Relaxed structures from a DFT study of N2O adsorbed on bare NiAl(110)

They can include metastable forms and reference structures, such as a clean host or a free molecule. Learned potentials proposed many of the starting structures, and made any amorphous part.

A slab (Al32N2Ni32O), relaxed in r2SCAN+rVV10 with the first 32 atoms held:
67
Lattice="11.4299 0 0 -5.7149 8.0822 0 0 0 23" pbc="T T F"
Al 1.429 0 5
Al 4.286 0 5
Al 7.144 0 5
Al 10.001 0 5
Ni 0 2.021 5
Ni 2.857 2.021 5
Ni 5.715 2.021 5
Ni 8.572 2.021 5
Al -1.429 4.041 5
Al 1.429 4.041 5
Al 4.286 4.041 5
Al 7.144 4.041 5
Ni -2.857 6.062 5
Ni 0 6.062 5
Ni 2.857 6.062 5
Ni 5.715 6.062 5
Ni 0 0 7.021
Ni 2.857 0 7.021
Ni 5.715 0 7.021
Ni 8.572 0 7.021
Al -1.429 2.021 7.021
Al 1.429 2.021 7.021
Al 4.286 2.021 7.021
Al 7.144 2.021 7.021
Ni -2.857 4.041 7.021
Ni 0 4.041 7.021
Ni 2.857 4.041 7.021
Ni 5.715 4.041 7.021
Al -4.286 6.062 7.021
Al -1.429 6.062 7.021
Al 1.429 6.062 7.021
Al 4.286 6.062 7.021
Ni -0.005 2.01 8.992
Ni 8.58 2.012 8.999
Al -1.427 4.04 9.023
Al 1.412 4.038 9.018
Al 7.161 4.045 9.03
Ni -2.843 6.071 8.996
Ni 0 6.074 9.013
Al -4.29 8.069 9.008
Al -1.428 8.075 9.025
Al 1.429 8.08 9.005
Al 4.284 8.078 9.026
Ni 2.874 2.021 9.064
Ni 5.703 2.026 9.054
Al 4.282 4.035 9.089
Ni 2.865 6.049 9.059
Ni 5.669 6.038 9.112
Ni 8.55 0.005 10.904
Ni -2.806 4.027 10.94
Ni -0.03 4.03 10.932
Ni -5.698 8.076 10.903
Ni -2.882 8.069 10.921
Ni 0.023 8.061 10.919
Ni 5.897 3.948 11.006
Ni 2.692 4.072 10.998
Al 1.378 1.993 11.118
Al 7.214 1.969 11.132
Al 10.007 1.992 11.143
Al -4.237 6.056 11.107
Al -1.429 6.064 11.14
Al 4.298 1.871 11.187
Al 1.386 6.074 11.152
Al 4.22 6.176 11.291
N 4.156 3.513 12.103
N 4.983 4.185 12.836
O 4.647 5.51 12.928

A slab (Al32N2Ni32O), relaxed in r2SCAN+rVV10 with the first 32 atoms held:
67
Lattice="11.4299 0 0 -5.7149 8.0822 0 0 0 23" pbc="T T F"
Al 1.429 0 5
Al 4.286 0 5
Al 7.144 0 5
Al 10.001 0 5
Ni 0 2.021 5
Ni 2.857 2.021 5
Ni 5.715 2.021 5
Ni 8.572 2.021 5
Al -1.429 4.041 5
Al 1.429 4.041 5
Al 4.286 4.041 5
Al 7.144 4.041 5
Ni -2.857 6.062 5
Ni 0 6.062 5
Ni 2.857 6.062 5
Ni 5.715 6.062 5
Ni 0 0 7.021
Ni 2.857 0 7.021
Ni 5.715 0 7.021
Ni 8.572 0 7.021
Al -1.429 2.021 7.021
Al 1.429 2.021 7.021
Al 4.286 2.021 7.021
Al 7.144 2.021 7.021
Ni -2.857 4.041 7.021
Ni 0 4.041 7.021
Ni 2.857 4.041 7.021
Ni 5.715 4.041 7.021
Al -4.286 6.062 7.021
Al -1.429 6.062 7.021
Al 1.429 6.062 7.021
Al 4.286 6.062 7.021
Al 1.429 0.002 9.005
Al 4.286 0.007 9.025
Al 7.147 0.014 9.008
Al 10.003 0.004 9.026
Ni 2.858 2.009 9.013
Ni 5.7 2.011 8.995
Al 1.446 4.044 9.018
Al 4.284 4.042 9.022
Al 7.126 4.038 9.03
Ni 2.862 6.073 8.992
Ni 5.708 6.071 8.999
Ni -0.008 2.033 9.059
Ni 8.619 2.045 9.112
Al -1.424 4.047 9.089
Ni -2.845 6.056 9.054
Ni -0.016 6.061 9.063
Ni 2.835 0.021 10.919
Ni 5.738 0.013 10.922
Ni 8.556 0.006 10.903
Ni 2.887 4.052 10.932
Ni 5.664 4.056 10.94
Ni -5.692 8.077 10.904
Ni 0.166 4.01 10.997
Ni 8.39 4.133 11.006
Al 4.287 2.018 11.14
Al 7.094 2.026 11.107
Al 1.48 6.089 11.118
Al 4.28 6.091 11.142
Al 7.073 6.113 11.132
Al 1.472 2.008 11.152
Al -1.441 6.211 11.187
Al 10.068 1.907 11.289
N -1.298 4.569 12.104
N -2.124 3.895 12.837
O -1.786 2.57 12.928

A slab (Al32N2Ni32O), relaxed in r2SCAN+rVV10 with the first 32 atoms held:
67
Lattice="11.4299 0 0 -5.7149 8.0822 0 0 0 23" pbc="T T F"
Al 1.429 0 5
Al 4.286 0 5
Al 7.144 0 5
Al 10.001 0 5
Ni 0 2.021 5
Ni 2.857 2.021 5
Ni 5.715 2.021 5
Ni 8.572 2.021 5
Al -1.429 4.041 5
Al 1.429 4.041 5
Al 4.286 4.041 5
Al 7.144 4.041 5
Ni -2.857 6.062 5
Ni 0 6.062 5
Ni 2.857 6.062 5
Ni 5.715 6.062 5
Ni 0 0 7.021
Ni 2.857 0 7.021
Ni 5.715 0 7.021
Ni 8.572 0 7.021
Al -1.429 2.021 7.021
Al 1.429 2.021 7.021
Al 4.286 2.021 7.021
Al 7.144 2.021 7.021
Ni -2.857 4.041 7.021
Ni 0 4.041 7.021
Ni 2.857 4.041 7.021
Ni 5.715 4.041 7.021
Al -4.286 6.062 7.021
Al -1.429 6.062 7.021
Al 1.429 6.062 7.021
Al 4.286 6.062 7.021
Al 1.432 0.003 9.03
Al 4.277 0.004 9.035
Ni 0.004 2.03 8.992
Ni 5.714 2.028 8.982
Al 1.431 4.047 9.031
Al 4.283 4.046 9.03
Ni -2.86 6.057 8.986
Ni -0.035 6.063 9.036
Ni 2.862 6.064 9.028
Ni 5.749 6.06 9.041
Al 1.432 8.071 9.012
Al 4.29 8.075 9.011
Ni 2.854 2.002 9.058
Ni 8.575 2.02 9.067
Al -1.465 4.04 9.086
Al 7.179 4.039 9.088
Ni 5.69 4.045 10.935
Ni 0.024 4.056 10.932
Ni 2.86 4.061 10.95
Ni 0.021 8.065 10.901
Ni 2.858 8.07 10.927
Ni 5.696 8.065 10.905
Ni 2.851 0.114 10.967
Al -1.351 1.947 11.093
Al 7.073 1.943 11.087
Al 4.3 2.049 11.133
Al 1.406 2.053 11.142
Ni 8.569 3.825 11.177
Al -1.41 6.06 11.175
Al 1.428 6.067 11.162
Al 4.293 6.067 11.169
Al 7.119 6.057 11.175
O -2.86 6.576 12.098
N 8.565 3.886 13.021
N 8.563 3.897 14.127

A slab (Al32N2Ni32O), relaxed in rev-vdW-DF2 with the first 32 atoms held:
67
Lattice="11.5225 0 0 -5.7612 8.1476 0 0 0 23.1863" pbc="T T F"
Al 1.441 0 5.04
Al 4.321 0 5.04
Al 7.202 0 5.04
Al 10.082 0 5.04
Ni 0 2.037 5.04
Ni 2.88 2.037 5.04
Ni 5.761 2.037 5.04
Ni 8.641 2.037 5.04
Al -1.441 4.074 5.04
Al 1.441 4.074 5.04
Al 4.321 4.074 5.04
Al 7.202 4.074 5.04
Ni -2.88 6.111 5.04
Ni 0 6.111 5.04
Ni 2.88 6.111 5.04
Ni 5.761 6.111 5.04
Ni 0 0 7.078
Ni 2.88 0 7.078
Ni 5.761 0 7.078
Ni 8.641 0 7.078
Al -1.441 2.037 7.078
Al 1.441 2.037 7.078
Al 4.321 2.037 7.078
Al 7.202 2.037 7.078
Ni -2.88 4.074 7.078
Ni 0 4.074 7.078
Ni 2.88 4.074 7.078
Ni 5.761 4.074 7.078
Al -4.321 6.111 7.078
Al -1.441 6.111 7.078
Al 1.441 6.111 7.078
Al 4.321 6.111 7.078
Al 1.44 0.002 9.078
Al 4.321 0.009 9.098
Al 7.206 0.014 9.081
Al 10.084 0.005 9.098
Ni 2.881 2.023 9.082
Ni 5.747 2.025 9.064
Ni -0.009 2.051 9.13
Al 1.459 4.077 9.092
Al 4.318 4.075 9.098
Al 7.179 4.071 9.099
Ni -2.864 6.104 9.128
Ni -0.02 6.109 9.14
Ni 2.884 6.125 9.06
Ni 5.754 6.122 9.068
Ni 8.692 2.065 9.194
Al -1.435 4.081 9.169
Ni 2.855 0.028 11.01
Ni 5.787 0.016 11.013
Ni 8.627 0.003 10.993
Ni 2.911 4.085 11.027
Ni 5.709 4.088 11.034
Ni -5.742 8.138 10.995
Ni 0.174 4.032 11.083
Ni 8.444 4.169 11.081
Al 4.322 2.036 11.24
Al 7.156 2.042 11.212
Al 1.488 6.136 11.218
Al 4.313 6.138 11.244
Al 7.13 6.165 11.235
Al 1.484 2.021 11.254
Al -1.458 6.277 11.286
Al 10.154 1.915 11.388
N -1.302 4.611 12.185
N -2.135 3.942 12.928
O -1.803 2.607 13.031

A slab (Al32N2Ni32O), relaxed in vdW-DF2 with the first 32 atoms held:
67
Lattice="11.7522 0 0 -5.8761 8.3101 0 0 0 23.6486" pbc="T T F"
Al 1.469 0 5.141
Al 4.407 0 5.141
Al 7.346 0 5.141
Al 10.283 0 5.141
Ni 0 2.078 5.141
Ni 2.938 2.078 5.141
Ni 5.876 2.078 5.141
Ni 8.814 2.078 5.141
Al -1.469 4.155 5.141
Al 1.469 4.155 5.141
Al 4.407 4.155 5.141
Al 7.346 4.155 5.141
Ni -2.938 6.233 5.141
Ni 0 6.233 5.141
Ni 2.938 6.233 5.141
Ni 5.876 6.233 5.141
Ni 0 0 7.219
Ni 2.938 0 7.219
Ni 5.876 0 7.219
Ni 8.814 0 7.219
Al -1.469 2.078 7.219
Al 1.469 2.078 7.219
Al 4.407 2.078 7.219
Al 7.346 2.078 7.219
Ni -2.938 4.155 7.219
Ni 0 4.155 7.219
Ni 2.938 4.155 7.219
Ni 5.876 4.155 7.219
Al -4.407 6.233 7.219
Al -1.469 6.233 7.219
Al 1.469 6.233 7.219
Al 4.407 6.233 7.219
Ni 2.939 2.057 9.249
Ni 5.861 2.057 9.231
Ni 5.869 6.248 9.238
Ni 2.941 6.25 9.227
Al 1.47 0 9.267
Al 4.404 0.007 9.285
Al 7.352 0.017 9.271
Al 10.285 0.005 9.282
Ni -0.015 2.096 9.319
Al 7.306 4.15 9.271
Al 1.496 4.157 9.273
Al 4.403 4.155 9.283
Ni -2.913 6.218 9.312
Ni -0.023 6.232 9.32
Ni 8.873 2.112 9.387
Al -1.458 4.161 9.374
Ni 5.898 0.011 11.247
Ni 8.809 0.001 11.229
Ni -5.858 8.293 11.229
Ni 2.909 0.034 11.251
Ni 0.241 4.125 11.32
Ni 2.984 4.168 11.262
Ni 5.801 4.166 11.271
Ni 8.545 4.241 11.277
Al 7.283 2.074 11.441
Al 1.535 6.268 11.447
Al 1.524 2.059 11.485
Al 4.408 2.074 11.473
Al 4.401 6.259 11.48
Al 7.263 6.29 11.471
Al -1.501 6.428 11.539
Al 10.36 1.909 11.663
N -1.264 4.756 12.454
N -2.07 4.082 13.19
O -1.713 2.699 13.279

A slab (Al32N2Ni32O), relaxed in rev-vdW-DF2 with the first 32 atoms held:
67
Lattice="11.5225 0 0 -5.7612 8.1476 0 0 0 23.1863" pbc="T T F"
Al 1.441 0 5.04
Al 4.321 0 5.04
Al 7.202 0 5.04
Al 10.082 0 5.04
Ni 0 2.037 5.04
Ni 2.88 2.037 5.04
Ni 5.761 2.037 5.04
Ni 8.641 2.037 5.04
Al -1.441 4.074 5.04
Al 1.441 4.074 5.04
Al 4.321 4.074 5.04
Al 7.202 4.074 5.04
Ni -2.88 6.111 5.04
Ni 0 6.111 5.04
Ni 2.88 6.111 5.04
Ni 5.761 6.111 5.04
Ni 0 0 7.078
Ni 2.88 0 7.078
Ni 5.761 0 7.078
Ni 8.641 0 7.078
Al -1.441 2.037 7.078
Al 1.441 2.037 7.078
Al 4.321 2.037 7.078
Al 7.202 2.037 7.078
Ni -2.88 4.074 7.078
Ni 0 4.074 7.078
Ni 2.88 4.074 7.078
Ni 5.761 4.074 7.078
Al -4.321 6.111 7.078
Al -1.441 6.111 7.078
Al 1.441 6.111 7.078
Al 4.321 6.111 7.078
Ni 5.761 2.045 9.048
Al 1.444 0.003 9.105
Al 4.311 0.004 9.11
Ni 0.003 2.047 9.059
Ni 2.878 2.019 9.129
Ni 8.645 2.038 9.143
Al 1.443 4.08 9.104
Al 4.318 4.08 9.103
Ni -2.883 6.103 9.058
Ni -0.04 6.112 9.107
Ni 2.885 6.114 9.096
Ni 5.801 6.108 9.112
Al 1.443 8.134 9.085
Al 4.326 8.139 9.084
Al -1.477 4.071 9.164
Al 7.238 4.071 9.165
Ni 0.03 4.088 11.024
Ni 2.883 4.095 11.041
Ni 5.732 4.077 11.026
Ni 0.019 8.121 10.993
Ni 2.882 8.13 11.017
Ni 5.744 8.122 10.996
Ni 2.874 0.13 11.053
Al 7.124 1.949 11.183
Al -1.356 1.953 11.189
Al 1.418 2.07 11.245
Al 4.335 2.067 11.235
Ni 8.638 3.834 11.271
Al -1.417 6.1 11.276
Al 1.443 6.115 11.265
Al 4.326 6.115 11.271
Al 7.173 6.099 11.277
O -2.882 6.623 12.193
N 8.632 3.882 13.125
N 8.629 3.876 14.241

A slab (Al32N2Ni32O), relaxed in vdW-DF2 with the first 32 atoms held:
67
Lattice="11.7522 0 0 -5.8761 8.3101 0 0 0 23.6486" pbc="T T F"
Al 1.469 0 5.141
Al 4.407 0 5.141
Al 7.346 0 5.141
Al 10.283 0 5.141
Ni 0 2.078 5.141
Ni 2.938 2.078 5.141
Ni 5.876 2.078 5.141
Ni 8.814 2.078 5.141
Al -1.469 4.155 5.141
Al 1.469 4.155 5.141
Al 4.407 4.155 5.141
Al 7.346 4.155 5.141
Ni -2.938 6.233 5.141
Ni 0 6.233 5.141
Ni 2.938 6.233 5.141
Ni 5.876 6.233 5.141
Ni 0 0 7.219
Ni 2.938 0 7.219
Ni 5.876 0 7.219
Ni 8.814 0 7.219
Al -1.469 2.078 7.219
Al 1.469 2.078 7.219
Al 4.407 2.078 7.219
Al 7.346 2.078 7.219
Ni -2.938 4.155 7.219
Ni 0 4.155 7.219
Ni 2.938 4.155 7.219
Ni 5.876 4.155 7.219
Al -4.407 6.233 7.219
Al -1.469 6.233 7.219
Al 1.469 6.233 7.219
Al 4.407 6.233 7.219
Ni 0.001 2.092 9.223
Ni 5.877 2.09 9.213
Ni -2.94 6.232 9.187
Al 1.475 0.005 9.297
Al 4.395 0.008 9.304
Ni 2.934 2.066 9.297
Ni 8.817 2.074 9.326
Al 1.47 4.163 9.292
Al 4.406 4.164 9.291
Ni -0.059 6.228 9.28
Ni 2.942 6.235 9.263
Ni 5.935 6.224 9.284
Al 1.466 8.29 9.274
Al 4.417 8.295 9.273
Al -1.521 4.151 9.386
Al 7.398 4.15 9.39
Ni 0.012 8.262 11.233
Ni 2.939 8.28 11.248
Ni 5.865 8.264 11.236
Ni 2.93 0.166 11.292
Ni 0.044 4.167 11.268
Ni 2.94 4.176 11.275
Ni 5.833 4.154 11.27
Al -1.353 1.966 11.417
Al 7.237 1.961 11.412
Al 1.446 2.108 11.484
Al 4.419 2.106 11.473
Al -1.396 6.202 11.525
Al 1.482 6.234 11.507
Al 4.403 6.231 11.514
Al 7.263 6.201 11.53
Ni 8.812 3.794 11.583
O -2.941 6.638 12.339
N 8.808 3.908 13.515
N 8.805 3.934 14.629
